Relaxed structures: P-3m1 Sc2C(0001) on P-1 Ca2V2O7(001)

10 cells of Sc2C(0001) on 2 of Ca2V2O7(001), with [1-210] along [100]; the film is strained by +0.1% and −4.6% in the plane and +0.5% along its normal. The learned potential PET-MAD placed the film on the substrate, for up to three pairs of terminations. DFT then relaxed up to 6 Å on each side of the interface, with the rest of the substrate held and the rest of the film rigid, and the same atoms of each slab alone.

The interface (30 C, 24 Ca, 84 O, 60 Sc and 24 V atoms), relaxed in r2SCAN+rVV10:
222
Lattice="6.6486 0 0 1.6758 13.7286 0 0 0 48" pbc="T T F"
O 1.337 0.09 6.979
O 2.175 6.955 6.979
O 4.579 5.498 7.66
O 5.417 12.363 7.66
V 3.209 6.657 8.165
V 4.047 13.521 8.165
O 6.662 3.547 8.42
O 7.5 10.411 8.42
O 3.062 1.297 8.728
O 3.9 8.162 8.728
V 5.536 4.713 8.897
V 6.374 11.577 8.897
Ca 2.183 3.4 9.157
Ca 3.021 10.264 9.157
O 2.379 5.762 9.364
O 3.217 12.626 9.364
Ca 5.218 1.491 9.472
Ca 6.056 8.355 9.472
O 4.451 3.724 9.799
O 5.289 10.588 9.799
O 6.191 5.923 9.888
O 7.029 12.787 9.888
O 0.417 1.528 10.947
O 1.255 8.392 10.947
O 1.947 3.742 11.47
Ca 1.336 6.041 11.463
O 2.784 10.606 11.47
Ca 2.174 12.906 11.463
O 4.137 1.696 11.569
O 4.975 8.561 11.569
O 3.569 6.208 12.002
O 4.407 13.072 12.002
Ca 4.319 4.03 12.078
Ca 5.157 10.894 12.078
V 0.998 2.507 12.208
V 1.836 9.371 12.208
V 3.663 0.553 12.67
V 4.501 7.418 12.67
O 6.032 6.394 12.815
O 6.87 13.258 12.815
O 6.347 3.243 13.009
O 7.185 10.107 13.009
O 1.978 1.535 13.266
O 2.816 8.399 13.266
O 1.446 5.657 14.039
O 2.284 12.521 14.039
O 3.726 3.948 14.296
O 4.564 10.812 14.296
O 4.059 0.823 14.473
O 4.897 7.687 14.473
V 6.433 6.652 14.624
V 7.271 13.517 14.624
V 2.442 4.715 15.112
V 3.28 11.579 15.112
O 6.514 1.019 15.309
Ca 5.736 3.188 15.308
O 7.352 7.883 15.309
Ca 6.574 10.052 15.308
Ca 2.121 1.222 15.723
O 5.944 5.507 15.722
Ca 2.959 8.086 15.723
O 6.782 12.372 15.722
O 1.485 3.511 15.909
O 2.323 10.375 15.909
O 3.067 5.742 16.308
O 3.905 12.607 16.308
O 3.928 1.34 17.278
O 4.766 8.204 17.278
O 5.51 3.571 17.677
O 6.347 10.436 17.677
O 1.051 1.575 17.864
Ca 4.874 5.86 17.862
O 1.889 8.439 17.864
Ca 5.712 12.725 17.862
Ca 1.259 3.894 18.277
O 7.129 6.063 18.276
Ca 2.097 10.759 18.277
O 7.967 12.928 18.276
V 4.552 2.367 18.473
V 5.39 9.232 18.473
V 0.561 0.43 18.962
V 1.399 7.294 18.962
O 2.935 6.26 19.113
O 3.773 13.124 19.113
O 3.269 3.134 19.29
O 4.106 9.998 19.29
O 5.548 1.426 19.547
O 6.386 8.29 19.547
O 5.016 5.548 20.319
O 5.854 12.412 20.319
O 0.607 3.805 20.562
O 1.556 10.834 20.555
O 1.773 7.595 20.791
O 0.788 0.43 20.878
V 3.297 6.557 20.916
V 4.11 13.408 20.926
O 3.315 1.028 21.262
V 6.829 11.43 21.333
V 5.949 4.517 21.378
Ca 3.496 9.995 21.49
Ca 2.636 3.175 21.561
O 4.167 7.815 21.672
Ca 6.369 7.792 21.783
Ca 5.522 1.046 21.876
O 5.882 10.152 21.989
O 4.976 3.291 22.111
O 2.824 5.45 22.074
O 3.941 12.362 22.36
O 6.541 5.442 22.668
O 7.22 12.35 22.76
O 3.318 10.065 23.744
O 4.208 1.002 23.753
O 0.462 1.521 23.876
O 2.581 3.486 23.873
O 7.017 7.835 23.904
Ca 5.383 11.318 23.959
Ca 1.719 5.725 24.083
Ca 2.336 12.935 24.101
Ca 4.887 3.217 24.486
V 1.661 2.36 24.84
V 3.555 8.783 24.868
V 5.927 8.214 25.136
V 3.567 0.659 25.25
O 2.713 7.275 25.604
O 0.646 3.7 25.975
O 5.112 12.631 25.999
O 5.017 1.418 26.311
O 5.5 6.926 26.316
O 6.71 9.505 26.273
O 1.859 12.357 26.297
O 3.71 4.175 26.395
O 3.554 9.639 26.475
Sc 1.98 4.865 27.447
Sc 1.842 10.535 27.383
Sc 3.463 13.203 27.419
Sc 6.911 13.255 27.422
Sc 6.765 2.28 27.474
Sc 3.588 2.365 27.509
Sc 5.183 5.09 27.485
Sc 3.58 7.766 27.544
Sc 5.208 10.492 27.486
Sc 6.893 7.809 27.684
C 0.198 0.463 28.77
C 3.531 0.465 28.816
C 1.901 3.229 28.831
C 5.259 3.227 28.837
C 3.6 5.947 28.825
C 6.938 5.94 28.808
C 1.92 8.69 28.848
C 6.86 11.443 28.779
C 3.541 11.457 28.794
C 5.246 8.711 28.884
Sc 1.877 1.331 29.936
Sc 5.207 12.35 29.949
Sc 5.194 1.33 29.987
Sc 3.572 4.08 30.033
Sc 6.893 4.092 29.997
Sc 1.938 6.81 30.007
Sc 5.247 6.824 30.046
Sc 3.559 9.619 30.017
Sc 6.907 9.633 30.036
Sc 1.883 12.333 29.965
Sc 0.243 0.432 33.105
Sc 3.567 0.432 33.105
Sc 1.908 3.178 33.105
Sc 5.232 3.178 33.105
Sc 3.573 5.924 33.105
Sc 6.897 5.924 33.105
Sc 1.913 8.67 33.105
Sc 5.238 8.67 33.105
Sc 3.578 11.415 33.105
Sc 6.903 11.415 33.105
C 1.907 1.339 34.358
C 5.231 1.339 34.358
C 3.571 4.085 34.358
C 6.896 4.085 34.358
C 1.912 6.83 34.358
C 5.236 6.83 34.358
C 3.577 9.576 34.358
C 6.901 9.576 34.358
C 1.918 12.322 34.358
C 5.242 12.322 34.358
Sc 3.572 2.241 35.607
Sc 6.896 2.241 35.607
Sc 1.912 4.987 35.607
Sc 5.237 4.987 35.607
Sc 3.577 7.733 35.607
Sc 6.902 7.733 35.607
Sc 1.918 10.479 35.607
Sc 5.242 10.479 35.607
Sc 3.583 13.224 35.607
Sc 6.907 13.224 35.607
Sc 1.916 1.806 38.581
Sc 5.24 1.806 38.581
Sc 3.581 4.552 38.581
Sc 6.905 4.552 38.581
Sc 1.921 7.298 38.581
Sc 5.246 7.298 38.581
Sc 3.586 10.043 38.581
Sc 6.911 10.043 38.581
Sc 1.927 12.789 38.581
Sc 5.251 12.789 38.581
C 3.578 2.712 39.864
C 6.902 2.712 39.864
C 1.918 5.457 39.864
C 5.242 5.457 39.864
C 3.583 8.203 39.864
C 6.907 8.203 39.864
C 1.924 10.949 39.864
C 5.248 10.949 39.864
C 3.589 13.694 39.864
C 6.913 13.694 39.864
Sc 0.253 0.863 41.062
Sc 3.578 0.863 41.062
Sc 1.918 3.609 41.062
Sc 5.243 3.609 41.062
Sc 3.583 6.355 41.062
Sc 6.908 6.355 41.062
Sc 1.924 9.101 41.062
Sc 5.248 9.101 41.062
Sc 3.589 11.846 41.062
Sc 6.913 11.846 41.062

The strained slab of P-3m1 Sc2C(0001) alone (30 C and 60 Sc atoms), relaxed in r2SCAN+rVV10:
90
Lattice="6.6486 0 0 1.6758 13.7286 0 0 0 26.88" pbc="T T F"
Sc 1.895 1.139 6.718
Sc 5.219 1.139 6.718
Sc 3.56 3.885 6.718
Sc 6.884 3.885 6.718
Sc 1.901 6.63 6.718
Sc 5.225 6.63 6.718
Sc 3.565 9.376 6.718
Sc 6.89 9.376 6.718
Sc 1.906 12.122 6.718
Sc 5.23 12.122 6.718
C 3.557 2.039 7.86
C 6.881 2.039 7.86
C 1.897 4.785 7.86
C 5.222 4.785 7.86
C 3.562 7.53 7.86
C 6.887 7.53 7.86
C 1.903 10.276 7.86
C 5.227 10.276 7.86
C 3.568 13.022 7.86
C 6.892 13.022 7.86
Sc 0.231 0.208 9.189
Sc 3.555 0.208 9.189
Sc 1.896 2.953 9.189
Sc 5.22 2.953 9.189
Sc 3.561 5.699 9.189
Sc 6.885 5.699 9.189
Sc 1.901 8.445 9.189
Sc 5.226 8.445 9.189
Sc 3.566 11.19 9.189
Sc 6.891 11.19 9.189
Sc 3.562 2.279 12.184
Sc 6.886 2.279 12.184
Sc 1.902 5.025 12.184
Sc 5.226 5.025 12.184
Sc 3.567 7.771 12.184
Sc 6.891 7.771 12.184
Sc 1.908 10.517 12.184
Sc 5.232 10.517 12.184
Sc 3.572 13.262 12.184
Sc 6.897 13.262 12.184
C 0.236 0.44 13.438
C 3.56 0.44 13.438
C 1.901 3.186 13.438
C 5.225 3.186 13.438
C 3.566 5.932 13.438
C 6.89 5.932 13.438
C 1.906 8.677 13.438
C 5.231 8.677 13.438
C 3.571 11.423 13.438
C 6.895 11.423 13.438
Sc 1.901 1.343 14.686
Sc 5.225 1.343 14.686
Sc 3.566 4.088 14.686
Sc 6.89 4.088 14.686
Sc 1.907 6.834 14.686
Sc 5.231 6.834 14.686
Sc 3.571 9.58 14.686
Sc 6.896 9.58 14.686
Sc 1.912 12.325 14.686
Sc 5.236 12.325 14.686
Sc 0.245 0.908 17.66
Sc 3.57 0.908 17.66
Sc 1.91 3.653 17.66
Sc 5.234 3.653 17.66
Sc 3.575 6.399 17.66
Sc 6.899 6.399 17.66
Sc 1.916 9.145 17.66
Sc 5.24 9.145 17.66
Sc 3.58 11.89 17.66
Sc 6.905 11.89 17.66
C 1.907 1.813 18.943
C 5.231 1.813 18.943
C 3.572 4.559 18.943
C 6.896 4.559 18.943
C 1.912 7.304 18.943
C 5.237 7.304 18.943
C 3.577 10.05 18.943
C 6.902 10.05 18.943
C 1.918 12.796 18.943
C 5.242 12.796 18.943
Sc 3.572 2.71 20.142
Sc 6.896 2.71 20.142
Sc 1.913 5.456 20.142
Sc 5.237 5.456 20.142
Sc 3.578 8.202 20.142
Sc 6.902 8.202 20.142
Sc 1.918 10.947 20.142
Sc 5.242 10.947 20.142
Sc 3.583 13.693 20.142
Sc 6.907 13.693 20.142
